Relaxed point defects in Ag2PO3F (C2/c)

Each is one defect in a periodic cell, named by the atoms that it adds and removes. Nearby atoms may have rearranged, and its site needn't be the most stable one. Unless it was free, the lattice is the bulk crystal's, which may come from another functional.

One interstitial Ag atom (Ag33F16O48P16, charge +1), loosely relaxed in r2SCAN:
113
Lattice="-9.3412 -5.4466 -0.4338 -9.3412 5.4466 -0.4338 -0.6446 0 -14.8084" pbc="T T T"
F -16.201 -0.276 -15.172
F -11.496 2.464 -15.086
F -11.479 -3.111 -14.964
F -6.888 -0.655 -14.883
O -13.178 -1.769 -13.81
P -16.486 0.478 -13.808
O -15.438 1.562 -13.726
P -11.799 -2.359 -13.604
P -11.739 3.032 -13.624
O -8.59 -4.534 -13.458
O -10.687 -1.336 -13.452
P -7.021 0.053 -13.478
O -8.372 0.728 -13.505
O -5.814 0.999 -13.487
O -10.652 4.094 -13.461
O -3.808 -1.87 -13.215
Ag -13.439 0.42 -12.889
Ag -6.193 3.005 -12.942
O -16.28 -0.596 -12.732
O -11.546 1.842 -12.697
O -11.747 -3.448 -12.536
Ag -8.815 -2.386 -12.512
Ag -8.929 2.878 -12.543
O -6.891 -1.027 -12.43
Ag -3.954 0.278 -12.213
Ag -9.814 0.173 -11.554
Ag -9.851 -5.258 -11.517
Ag -5.161 -2.548 -11.313
Ag -13.969 -2.607 -11.124
O -12.643 -0.757 -10.798
Ag -15.577 0.398 -10.629
O -7.956 1.947 -10.58
Ag -10.953 3.029 -10.466
O -8.089 -3.582 -10.426
Ag -10.904 -2.459 -10.445
Ag -6.332 0.287 -10.349
O -3.434 -0.97 -10.13
O -13.589 1.409 -9.867
O -15.817 -1.839 -9.776
P -12.528 0.334 -9.741
O -8.96 4.101 -9.691
O -9 -1.347 -9.627
O -11.106 0.842 -9.607
P -7.928 -2.419 -9.462
P -7.873 3.053 -9.53
O -6.515 -1.877 -9.373
O -1.879 0.794 -9.161
O -4.416 1.155 -9.17
P -3.259 0.168 -9.141
F -12.844 -0.392 -8.371
Ag -18.963 0.008 -8.288
F -8.204 2.332 -8.159
F -8.209 -3.038 -8.027
Ag -9.675 -0.023 -7.78
F -15.751 0.398 -7.844
F -3.387 -0.489 -7.708
Ag -5.021 -2.696 -7.602
F -11.169 -2.388 -7.639
F -11.016 3.036 -7.65
Ag -5.099 2.648 -7.46
F -6.488 0.328 -7.41
O -17.458 -0.8 -6.547
P -16.057 -0.234 -6.418
O -12.792 1.903 -6.37
P -11.408 -3.021 -6.198
O -14.977 -1.287 -6.229
P -11.383 2.442 -6.223
O -10.312 -4.063 -6.061
O -8.168 -0.789 -6.022
P -6.749 -0.257 -5.956
O -10.322 1.374 -5.996
O -5.681 -1.324 -5.781
O -3.469 1.851 -5.833
Ag -12.998 -0.278 -5.415
O -15.94 0.925 -5.448
O -11.265 3.616 -5.267
Ag -8.386 -2.988 -5.169
O -11.268 -1.854 -5.237
Ag -8.381 2.463 -5.169
O -6.58 0.931 -5.025
Ag -3.69 -0.315 -4.907
Ag -14.19 2.49 -4.4
Ag -9.479 5.288 -4.215
Ag -9.508 -0.158 -4.116
Ag -4.886 2.519 -3.96
Ag -15.354 -0.28 -3.334
O -12.416 0.955 -3.307
Ag -10.604 2.456 -3.159
Ag -10.606 -2.968 -3.125
O -7.789 -1.829 -3.03
O -7.707 3.562 -3.042
Ag -5.955 -0.373 -2.931
O -3.122 1.003 -2.694
O -13.373 -1.254 -2.531
O -8.683 -4.098 -2.312
P -12.289 -0.206 -2.34
O -10.891 -0.776 -2.214
O -8.724 1.399 -2.196
P -7.634 -3.015 -2.093
O -3.946 -1.324 -2.091
P -7.599 2.409 -2.062
O -6.214 -3.534 -1.992
O -6.216 1.791 -1.98
O -1.46 -0.77 -1.902
P -2.885 -0.259 -1.881
F -12.588 0.421 -0.909
Ag -13.919 2.724 -0.76
F -7.986 -2.453 -0.654
Ag -4.363 2.45 -0.65
F -7.823 3.067 -0.628
Ag -9.374 0.002 -0.451
Ag -9.322 5.423 -0.508
F -3.09 0.209 -0.369

One interstitial P atom (Ag32F16O48P17, charge +3), loosely relaxed in r2SCAN:
113
Lattice="-9.3412 -5.4466 -0.4338 -9.3412 5.4466 -0.4338 -0.6446 0 -14.8084" pbc="T T T"
F -16.173 -0.073 -15.397
F -8.398 -2.953 -15.144
F -11.493 2.544 -15.064
F -11.46 -3.041 -14.981
F -7.229 -0.622 -15.039
P -16.093 0.354 -13.908
O -15.215 1.548 -13.756
O -12.835 -1.484 -13.703
O -6.023 0.976 -13.668
P -11.708 3.247 -13.666
P -11.485 -2.39 -13.576
P -7.261 0.061 -13.614
O -10.65 4.343 -13.6
P -14.295 -2.159 -13.476
O -8.574 0.799 -13.548
O -10.351 -1.446 -13.438
O -3.804 -1.722 -13.254
O -15.261 -0.905 -13.315
O -17.45 0.307 -13.325
Ag -8.875 3.03 -12.692
O -11.7 -3.475 -12.574
O -7.066 -1.029 -12.59
O -11.431 2.155 -12.639
Ag -13.237 0.84 -12.503
Ag -8.668 -2.731 -12.347
Ag -4.234 0.375 -12.331
Ag -10.021 -5.293 -11.489
Ag -9.723 0.186 -11.516
Ag -5.269 -2.26 -11.363
Ag -14.188 -2.809 -11.252
O -12.744 -0.87 -10.767
O -7.941 2.092 -10.782
Ag -15.605 0.568 -10.544
Ag -11.045 3.05 -10.404
O -8.133 -3.594 -10.253
Ag -10.923 -2.402 -10.312
O -3.519 -0.767 -10.302
Ag -6.628 0.299 -10.293
O -15.834 -1.661 -10.04
O -13.547 1.366 -9.86
P -12.526 0.242 -9.732
O -11.092 0.734 -9.689
P -7.874 3.161 -9.685
O -9.031 4.134 -9.72
O -8.991 -1.323 -9.508
O -6.496 -1.833 -9.406
P -7.916 -2.383 -9.349
P -3.344 0.258 -9.193
O -1.951 0.853 -9.153
O -4.48 1.278 -9.138
F -12.802 -0.43 -8.339
F -8.047 2.352 -8.342
Ag -14.347 2.673 -8.029
F -8.066 -2.95 -7.891
F -15.742 0.353 -7.86
Ag -9.679 -5.43 -7.849
F -3.506 -0.529 -7.843
Ag -9.708 0.002 -7.702
F -11.06 -2.367 -7.593
F -11.114 2.955 -7.62
F -6.667 0.264 -7.436
Ag -5.129 2.584 -7.389
P -16.09 -0.32 -6.463
O -14.988 -1.353 -6.262
O -12.855 1.828 -6.281
P -11.337 -3.033 -6.172
P -11.446 2.382 -6.175
O -8.13 4.542 -6.216
O -10.229 -4.063 -6.027
P -6.79 -0.301 -5.957
O -5.686 -1.341 -5.861
O -8.197 -0.862 -5.888
O -10.376 1.321 -5.942
O -3.388 1.831 -5.857
O -16.004 0.814 -5.459
Ag -13.032 -0.378 -5.35
O -11.236 -1.878 -5.185
Ag -8.399 2.405 -5.228
O -11.32 3.567 -5.236
O -6.571 0.91 -5.063
Ag -8.283 -3.017 -5.04
Ag -3.701 -0.316 -4.979
Ag -14.274 2.54 -4.474
Ag -9.544 5.18 -4.282
Ag -9.607 -0.253 -4.031
Ag -4.854 2.492 -3.985
Ag -15.276 -0.27 -3.418
Ag -10.516 -3.041 -3.15
O -12.618 0.665 -3.166
Ag -10.924 2.363 -3.096
O -7.737 3.67 -3.089
Ag -6.09 -0.383 -3.017
O -3.135 1.066 -2.83
O -7.979 -1.695 -2.485
O -8.614 -4.142 -2.28
O -8.808 1.493 -2.337
P -7.676 2.483 -2.16
O -6.154 -3.453 -2.119
O -13.557 -1.423 -2.099
O -4.094 -1.18 -2.111
P -12.421 -0.383 -2.092
O -6.289 1.841 -2.056
O -11.034 -0.958 -2.005
O -1.589 -0.787 -1.976
P -2.97 -0.165 -1.962
P -7.604 -3.052 -1.927
Ag -9.275 -0.087 -0.657
F -12.641 0.404 -0.726
F -7.868 3.086 -0.685
Ag -9.343 5.367 -0.679
F -3.135 0.391 -0.472
Ag -4.543 -2.599 -0.387
Ag -4.955 2.479 -0.375

One interstitial P atom (Ag32F16O48P17, charge +1), loosely relaxed in r2SCAN:
113
Lattice="-9.3412 -5.4466 -0.4338 -9.3412 5.4466 -0.4338 -0.6446 0 -14.8084" pbc="T T T"
F -16.427 -0.318 -15.397
F -11.357 -2.793 -14.888
F -6.816 -0.683 -14.754
F -10.814 3.103 -14.619
P -16.812 0.379 -14.034
O -15.91 1.598 -13.928
P -11.725 0.335 -13.836
O -8.931 -4.688 -13.702
O -13.439 -2.234 -13.727
P -11.978 -2.461 -13.493
Ag -13.971 0.706 -13.394
P -6.957 -0.035 -13.319
O -8.305 0.661 -13.334
O -5.778 0.913 -13.218
O -11.238 -1.101 -13.1
P -11.236 3.016 -13.109
O -12.679 3.385 -13.125
O -16.476 -0.635 -12.955
O -11.021 1.462 -12.801
Ag -7.899 2.768 -12.689
O -11.544 -3.508 -12.527
Ag -8.78 -2.572 -12.474
O -6.905 -1.188 -12.328
O -10.237 3.765 -12.309
Ag -3.97 0.188 -12.1
Ag -14.517 -2.588 -11.677
Ag -9.43 0.022 -11.294
Ag -9.669 -5.112 -11.218
Ag -5.09 -2.5 -11.193
Ag -15.456 0.247 -10.951
O -12.75 -1.134 -10.542
Ag -10.832 -2.45 -10.38
O -7.927 -3.678 -10.324
O -8.103 1.766 -10.301
Ag -6.316 0.259 -10.193
Ag -11.11 2.91 -10.06
O -3.372 -0.899 -10.042
O -13.582 1.23 -10.024
P -12.575 0.127 -9.737
O -11.14 0.64 -9.656
O -8.884 -1.455 -9.553
O -9.019 4.025 -9.567
O -6.511 3.559 -9.506
P -7.811 -2.513 -9.359
O -4.373 1.315 -9.355
P -7.921 3.001 -9.435
O -6.409 -1.948 -9.24
P -3.282 0.29 -9.102
O -1.893 0.876 -8.981
F -12.9 -0.292 -8.233
Ag -14.33 -2.625 -8.106
F -15.852 0.273 -8.058
Ag -14.275 2.662 -8.047
F -8.13 -3.11 -7.932
F -8.047 2.452 -7.946
Ag -9.645 -5.362 -7.824
Ag -9.669 0.107 -7.811
F -11.024 -2.312 -7.701
F -3.586 -0.325 -7.675
F -10.988 3.249 -7.496
F -6.321 0.404 -7.421
P -16.095 -0.2 -6.559
O -17.522 -0.714 -6.544
O -12.768 -3.492 -6.423
O -12.802 2.02 -6.386
P -11.379 -2.91 -6.27
O -15.053 -1.281 -6.336
O -8.109 -0.722 -6.192
P -11.405 2.54 -6.13
O -10.305 -3.952 -6.005
P -6.696 -0.2 -6.001
O -10.351 1.46 -5.953
O -5.653 -1.277 -5.756
O -15.877 1.047 -5.723
Ag -13.096 -0.226 -5.606
O -11.299 -1.708 -5.352
Ag -8.337 -2.9 -5.214
Ag -8.39 2.503 -5.189
O -11.337 3.642 -5.09
O -6.596 0.968 -5.036
Ag -3.704 -0.177 -4.913
Ag -14.229 2.593 -4.421
Ag -9.567 -0.273 -4.274
Ag -9.543 5.241 -4.246
Ag -4.891 2.45 -4.125
Ag -15.545 -0.039 -3.497
O -12.568 0.937 -3.449
Ag -10.783 -3.056 -3.245
O -7.539 3.538 -3.151
O -7.787 -1.592 -3.072
Ag -10.676 2.275 -3.058
O -13.603 -1.376 -2.971
Ag -5.814 -0.33 -2.891
O -3.07 0.776 -2.713
P -12.534 -0.356 -2.648
O -8.737 -3.892 -2.524
O -11.14 -0.917 -2.473
O -8.539 1.353 -2.436
P -7.707 -2.819 -2.186
P -7.473 2.404 -2.156
O -10.74 4.521 -2.23
O -6.304 -3.378 -2.04
O -3.897 -1.442 -1.857
O -6.103 1.802 -1.918
P -2.822 -0.38 -1.768
F -12.978 0.116 -1.188
Ag -9.739 0.421 -0.909
F -7.853 3.04 -0.758
Ag -9.342 -5.366 -0.736
F -8.113 -2.321 -0.738
Ag -13.968 2.61 -0.725
F -2.954 0.238 -0.305
Ag -4.747 2.552 -0.282

One interstitial P atom (Ag32F16O48P17, charge +2, atomic moments summing to 0.8 μB), loosely relaxed in r2SCAN:
113
Lattice="-9.3412 -5.4466 -0.4338 -9.3412 5.4466 -0.4338 -0.6446 0 -14.8084" pbc="T T T"
F -16.088 -0.167 -15.361
F -11.502 -2.965 -15.058
F -8.443 -2.997 -15.148
F -11.45 2.493 -15.071
F -7.258 -0.699 -14.979
P -16.072 0.34 -13.889
O -15.228 1.566 -13.796
P -11.67 3.192 -13.671
P -11.519 -2.379 -13.617
O -12.856 -1.506 -13.65
O -5.992 0.816 -13.574
O -10.594 4.272 -13.594
P -14.373 -2.174 -13.478
O -10.377 -1.439 -13.468
P -7.24 -0.039 -13.536
O -8.541 0.733 -13.461
O -17.467 0.329 -13.388
O -3.753 -1.753 -13.269
O -15.257 -0.837 -13.162
O -11.638 -3.531 -12.671
Ag -8.827 2.967 -12.674
O -11.414 2.092 -12.648
O -7.131 -1.175 -12.543
Ag -13.228 0.783 -12.514
Ag -8.766 -2.818 -12.341
Ag -4.15 0.358 -12.323
Ag -9.746 0.108 -11.503
Ag -5.258 -2.284 -11.383
Ag -0.665 0.076 -11.07
Ag -4.907 2.562 -10.83
O -12.768 -0.888 -10.69
O -7.967 2.082 -10.711
Ag -15.597 0.532 -10.539
Ag -10.984 -2.432 -10.374
Ag -6.639 0.261 -10.375
Ag -11.04 3.026 -10.416
O -8.132 -3.638 -10.227
O -3.54 -0.851 -10.22
O -15.853 -1.688 -9.93
O -13.55 1.379 -9.85
P -12.535 0.252 -9.701
O -11.097 0.738 -9.677
O -9.042 4.129 -9.676
P -7.893 3.146 -9.613
O -9.033 -1.365 -9.53
P -7.941 -2.405 -9.351
O -6.531 -1.833 -9.404
P -3.34 0.233 -9.176
O -1.943 0.826 -9.191
O -4.462 1.26 -9.135
F -12.802 -0.372 -8.28
F -8.106 2.339 -8.274
Ag -9.676 -5.403 -7.854
F -8.099 -2.938 -7.877
F -3.463 -0.484 -7.778
F -15.753 0.408 -7.845
Ag -9.712 -0.025 -7.711
F -11.118 2.978 -7.681
Ag -5.005 -2.707 -7.621
F -11.089 -2.384 -7.634
F -6.657 0.289 -7.415
Ag -5.125 2.624 -7.42
P -16.09 -0.29 -6.456
O -12.747 -3.595 -6.291
O -14.981 -1.315 -6.27
O -12.857 1.898 -6.309
P -11.353 -3.017 -6.195
P -11.441 2.434 -6.222
O -8.126 4.565 -6.212
O -10.245 -4.046 -6.042
O -10.38 1.365 -5.99
O -8.196 -0.831 -5.874
P -6.785 -0.269 -5.937
O -5.691 -1.318 -5.836
Ag -13.014 -0.315 -5.383
O -16.014 0.832 -5.437
O -11.292 3.634 -5.306
O -11.233 -1.844 -5.235
Ag -8.42 2.431 -5.21
Ag -8.284 -2.988 -5.032
O -6.57 0.939 -5.042
Ag -3.721 -0.291 -4.943
Ag -14.269 2.548 -4.447
Ag -9.549 5.245 -4.283
Ag -9.578 -0.196 -4.048
Ag -4.828 2.549 -3.974
Ag -15.294 -0.296 -3.41
Ag -10.539 -2.973 -3.165
O -12.544 0.819 -3.241
Ag -10.829 2.431 -3.149
O -7.801 3.672 -3.082
Ag -6.101 -0.359 -2.967
O -3.125 1.076 -2.818
O -7.961 -1.699 -2.473
O -8.646 -4.139 -2.308
O -13.462 -1.377 -2.346
O -8.797 1.472 -2.314
P -12.38 -0.304 -2.233
P -7.689 2.49 -2.15
O -6.174 -3.489 -2.108
O -4.086 -1.161 -2.092
O -10.97 -0.84 -2.124
O -6.291 1.885 -2.068
O -1.581 -0.768 -1.957
P -7.619 -3.07 -1.926
P -2.962 -0.148 -1.942
F -12.655 0.379 -0.821
F -7.895 3.085 -0.677
Ag -9.336 5.376 -0.655
Ag -9.266 -0.076 -0.613
F -3.122 0.412 -0.458
Ag -4.538 -2.601 -0.385
Ag -4.93 2.504 -0.397

F in place of one O atom (Ag32F17O47P16, charge +1), loosely relaxed in r2SCAN:
112
Lattice="-9.3412 -5.4466 -0.4338 -9.3412 5.4466 -0.4338 -0.6446 0 -14.8084" pbc="T T T"
F -16.036 -0.394 -15.273
F -11.476 -3.144 -15.019
F -11.413 2.422 -15.035
F -6.771 -0.367 -14.829
F -17.582 0.919 -14.077
P -16.176 0.24 -13.862
O -15.165 1.313 -13.694
P -11.693 -2.536 -13.568
O -13.123 -2.02 -13.588
P -11.697 3.06 -13.612
O -10.653 -1.43 -13.456
O -8.46 0.782 -13.465
O -10.627 4.144 -13.472
P -7.032 0.271 -13.399
O -3.778 -1.871 -13.264
O -5.972 1.352 -13.26
O -16.336 -0.833 -12.849
Ag -13.153 0.237 -12.769
O -11.461 -3.704 -12.622
O -11.521 1.918 -12.626
Ag -8.755 2.983 -12.575
Ag -8.783 -2.202 -12.438
O -6.842 -0.884 -12.424
Ag -4.039 0.326 -12.347
Ag -14.459 -2.6 -11.707
Ag -9.794 0.317 -11.482
Ag -9.908 -5.287 -11.443
Ag -5.053 -2.495 -11.293
Ag -15.594 0.362 -10.688
O -8.116 -3.614 -10.61
O -12.734 -0.876 -10.641
O -8.024 1.901 -10.509
Ag -11.031 -2.438 -10.418
Ag -10.983 3.031 -10.435
Ag -6.331 0.243 -10.29
O -3.365 -0.839 -10.235
O -15.824 -1.843 -9.869
O -13.635 1.368 -9.869
O -8.997 -1.414 -9.676
P -12.583 0.289 -9.677
O -8.979 4.115 -9.68
P -7.948 -2.508 -9.562
O -11.161 0.814 -9.58
P -7.895 3.056 -9.526
O -6.524 -2.007 -9.439
O -4.407 1.318 -9.388
P -3.305 0.284 -9.21
O -1.915 0.861 -9.03
F -12.882 -0.324 -8.251
F -8.252 -3.209 -8.173
F -8.172 2.407 -8.108
F -3.641 -0.414 -7.826
Ag -9.652 -0.006 -7.828
F -15.765 0.36 -7.834
Ag -9.723 5.399 -7.773
F -11.16 3.071 -7.653
Ag -5.057 -2.754 -7.586
F -11.093 -2.304 -7.565
Ag -5.039 2.715 -7.591
F -6.526 0.295 -7.455
O -17.483 -0.813 -6.529
P -16.071 -0.275 -6.409
O -12.816 -3.523 -6.304
O -12.837 1.905 -6.285
P -11.41 -2.977 -6.158
O -14.999 -1.339 -6.238
P -11.428 2.461 -6.203
O -8.197 -0.849 -6.07
O -10.332 -4.037 -5.998
P -6.786 -0.29 -5.998
O -10.344 1.407 -6.038
O -5.708 -1.345 -5.813
O -15.933 0.881 -5.432
Ag -13.036 -0.28 -5.348
O -11.284 3.639 -5.258
O -11.29 -1.841 -5.155
Ag -8.395 2.45 -5.164
Ag -8.37 -3.033 -5.123
O -6.638 0.899 -5.067
Ag -3.744 -0.279 -4.993
Ag -14.203 2.519 -4.355
Ag -9.534 5.262 -4.183
Ag -9.528 -0.188 -4.13
Ag -4.861 2.538 -3.94
Ag -15.268 -0.302 -3.359
O -12.428 0.887 -3.202
Ag -10.637 2.404 -3.155
Ag -10.597 -3.037 -3.077
O -7.78 -1.886 -2.973
O -7.778 3.658 -3.024
Ag -6.065 -0.275 -2.942
O -3.122 0.949 -2.853
O -13.347 -1.338 -2.403
O -15.523 1.879 -2.345
O -8.67 -4.113 -2.153
O -10.85 -0.828 -2.169
P -12.263 -0.283 -2.248
O -8.69 1.418 -2.231
O -4.076 -1.3 -2.137
P -7.612 2.479 -2.083
P -7.601 -3.039 -2.002
P -2.987 -0.258 -1.95
O -6.201 1.925 -2.02
O -1.586 -0.837 -1.886
F -12.526 0.335 -0.799
Ag -13.9 2.778 -0.732
F -7.882 -2.416 -0.563
F -7.857 3.09 -0.625
Ag -9.463 5.326 -0.57
Ag -9.306 -0.02 -0.452
F -3.239 0.297 -0.477
Ag -4.582 2.621 -0.28

F in place of one Ag atom (Ag31F17O48P16, charge -2), loosely relaxed in r2SCAN:
112
Lattice="-9.3412 -5.4466 -0.4338 -9.3412 5.4466 -0.4338 -0.6446 0 -14.8084" pbc="T T T"
F -16.251 -0.252 -15.265
Ag -10.096 5.371 -15.199
F -11.532 -3.099 -14.983
F -11.412 2.258 -15.029
F -7.973 -2.664 -14.93
F -6.726 -0.338 -14.811
P -16.417 0.259 -13.769
O -13.148 3.465 -13.785
O -13.161 -1.869 -13.657
O -17.853 0.731 -13.693
P -11.758 -2.441 -13.566
O -15.364 1.343 -13.635
P -11.741 2.922 -13.628
O -8.482 0.777 -13.5
O -10.65 -1.414 -13.433
P -7.057 0.264 -13.392
O -10.672 3.988 -13.449
O -6.008 1.353 -13.212
O -16.16 -0.969 -12.909
Ag -13.401 0.29 -12.799
O -11.64 -3.593 -12.579
O -11.62 1.796 -12.618
Ag -8.679 3.007 -12.615
Ag -8.737 -2.456 -12.457
Ag -3.994 0.239 -12.466
O -6.905 -0.887 -12.411
Ag -14.502 -2.572 -11.792
Ag -9.821 0.134 -11.575
Ag -9.808 -5.289 -11.476
Ag -5.198 -2.539 -11.364
Ag -15.59 0.261 -10.726
O -12.696 -0.985 -10.624
Ag -10.887 -2.489 -10.451
O -8.147 1.84 -10.464
Ag -10.916 2.965 -10.506
O -7.97 -3.622 -10.373
O -3.391 -1.006 -10.323
Ag -6.369 0.292 -10.284
O -13.602 1.294 -9.952
P -12.55 0.225 -9.723
O -8.945 -1.412 -9.621
O -11.128 0.756 -9.638
O -4.312 1.239 -9.604
O -8.994 4.089 -9.639
P -7.942 3 -9.501
O -6.517 3.505 -9.467
P -7.862 -2.455 -9.402
P -3.257 0.168 -9.371
O -6.453 -1.888 -9.309
O -1.848 0.709 -9.24
Ag -14.073 -2.759 -8.283
F -12.838 -0.327 -8.261
Ag -18.941 -0.004 -8.197
F -8.214 2.398 -8.067
F -8.144 -3.072 -7.981
Ag -14.347 2.638 -8.023
F -3.587 -0.412 -7.939
F -15.711 0.233 -7.919
Ag -9.799 -0.026 -7.758
F -11.114 -2.471 -7.679
F -11.049 3.127 -7.644
F -6.37 0.629 -7.461
O -15.069 -1.725 -6.534
P -15.913 -0.476 -6.494
O -12.818 1.911 -6.452
O -17.401 -0.742 -6.442
O -12.881 -3.523 -6.324
O -8.116 -0.648 -6.3
P -11.43 -3.077 -6.214
P -11.443 2.484 -6.225
O -10.47 -4.216 -6.055
P -6.744 -0.086 -6.091
O -5.628 -1.122 -5.971
O -10.369 1.435 -5.98
O -15.36 0.53 -5.513
Ag -12.936 -0.245 -5.379
O -11.256 -1.878 -5.297
O -11.357 3.639 -5.252
Ag -8.47 2.503 -5.13
O -6.648 0.982 -5.018
Ag -3.703 -0.245 -4.878
F -8.406 -3.131 -4.36
Ag -6.07 -2.683 -4.423
Ag -9.198 -0.803 -4.184
Ag -9.333 -5.331 -4.127
Ag -4.877 2.674 -4.01
Ag -15.331 -0.245 -3.273
O -12.47 0.858 -3.219
Ag -10.755 2.477 -3.173
Ag -10.544 -3.049 -3.085
Ag -6.056 -0.233 -2.961
O -7.84 3.765 -2.988
O -3.136 1.054 -2.776
O -13.401 -1.356 -2.413
O -8.762 1.49 -2.354
P -12.308 -0.305 -2.269
O -6.243 -3.421 -2.161
O -7.909 -1.485 -2.152
O -4.081 -1.196 -2.097
O -10.915 -0.861 -2.145
O -6.272 1.987 -2.061
P -7.687 2.53 -2.122
P -2.984 -0.171 -1.896
O -1.583 -0.741 -1.835
O -8.722 -3.884 -1.723
P -7.593 -2.895 -1.693
Ag -13.886 2.636 -0.893
F -12.609 0.331 -0.821
Ag -9.215 -0.131 -0.589
F -7.947 3.054 -0.63
F -3.239 0.385 -0.409
Ag -4.731 2.7 -0.256

F in place of one P atom (Ag32F17O48P15, charge -2, atomic moments summing to 1.9 μB), loosely relaxed in r2SCAN:
112
Lattice="-9.3412 -5.4466 -0.4338 -9.3412 5.4466 -0.4338 -0.6446 0 -14.8084" pbc="T T T"
F -16.281 -0.221 -15.307
Ag -10.383 5.135 -14.974
F -11.275 -3.112 -14.919
F -8.191 -2.042 -14.858
F -11.414 2.043 -14.881
F -6.339 -0.273 -14.589
O -13.157 -1.869 -13.907
P -16.531 0.299 -13.826
O -17.987 0.707 -13.793
O -13.145 3.456 -13.818
O -15.525 1.433 -13.69
P -11.74 -2.336 -13.625
P -11.821 2.785 -13.552
O -8.293 0.779 -13.476
O -10.733 -1.225 -13.444
O -10.678 3.768 -13.29
P -6.873 0.32 -13.227
O -5.876 1.45 -12.982
O -16.217 -0.895 -12.934
Ag -13.573 0.198 -12.904
Ag -8.678 -2.345 -12.61
Ag -3.761 0.226 -12.575
Ag -8.63 2.949 -12.56
O -11.693 -3.407 -12.535
O -11.858 1.704 -12.486
O -6.759 -0.815 -12.223
Ag -14.398 -2.522 -11.731
Ag -9.886 0.248 -11.69
Ag -9.786 -5.203 -11.441
Ag -5.195 -2.591 -11.378
Ag -15.582 0.256 -10.796
O -12.745 -0.924 -10.642
O -7.962 -3.587 -10.491
Ag -10.835 -2.374 -10.54
Ag -10.944 2.992 -10.499
O -8.148 1.844 -10.402
O -3.364 -0.877 -10.323
Ag -6.327 0.339 -10.144
O -13.66 1.3 -9.812
O -8.921 -1.395 -9.667
P -12.577 0.242 -9.687
O -11.16 0.777 -9.611
O -8.979 4.107 -9.608
P -7.852 -2.463 -9.474
P -7.929 3.018 -9.464
O -4.3 1.323 -9.441
O -6.498 3.513 -9.418
O -6.449 -1.922 -9.311
P -3.232 0.256 -9.325
O -1.822 0.813 -9.208
F -12.825 -0.386 -8.24
F -8.202 -3.125 -8.079
Ag -14.266 -2.697 -8.062
F -15.951 0.218 -8.095
F -8.176 2.422 -8.013
Ag -14.344 2.633 -7.976
F -3.488 -0.422 -7.91
Ag -9.508 -0.036 -7.882
Ag -9.723 -5.38 -7.813
F -10.956 3.061 -7.717
F -10.999 -2.332 -7.589
F -6.322 0.487 -7.425
P -16.133 -0.209 -6.574
O -17.533 -0.779 -6.5
O -12.772 -3.475 -6.335
O -15.042 -1.236 -6.338
O -12.614 1.904 -6.343
P -11.207 2.464 -6.269
P -11.344 -2.971 -6.162
O -7.954 -0.866 -6.176
O -10.126 1.406 -6.124
O -10.311 -4.058 -5.988
P -6.598 -0.232 -6.011
O -5.455 -1.224 -5.882
O -15.92 1.082 -5.818
Ag -13.186 -0.412 -5.315
O -11.047 3.635 -5.324
O -11.237 -1.812 -5.192
Ag -3.536 -0.258 -5.002
O -6.508 0.896 -5.001
Ag -8.183 2.511 -5.044
Ag -13.778 2.427 -4.504
Ag -9.608 -0.015 -4.396
Ag -7.749 -2.851 -4.339
Ag -9.47 5.425 -4.181
Ag -4.789 2.352 -3.833
O -12.142 0.662 -3.452
Ag -15.598 0.173 -3.296
O -8.517 -1.352 -3.061
Ag -10.578 2.412 -3.127
Ag -10.397 -2.808 -2.989
O -7.409 3.592 -2.986
O -2.875 1.012 -2.944
O -6.078 -3.016 -2.731
O -13.639 -1.168 -2.551
Ag -6.523 -0.789 -2.539
P -12.429 -0.282 -2.286
O -4.347 -0.918 -2.183
O -9.378 -4.783 -2.059
O -8.695 1.547 -2.149
P -3.067 -0.155 -1.983
P -7.474 2.425 -2.007
O -6.175 1.643 -1.906
O -1.864 -1.042 -1.835
F -8.126 -4.055 -1.676
O -11.219 -0.969 -1.744
F -12.919 0.702 -1.122
Ag -8.982 -0.506 -0.846
Ag -5.437 -2.829 -0.58
F -3.203 0.561 -0.558
F -7.656 3.109 -0.58
Ag -4.722 2.738 -0.261
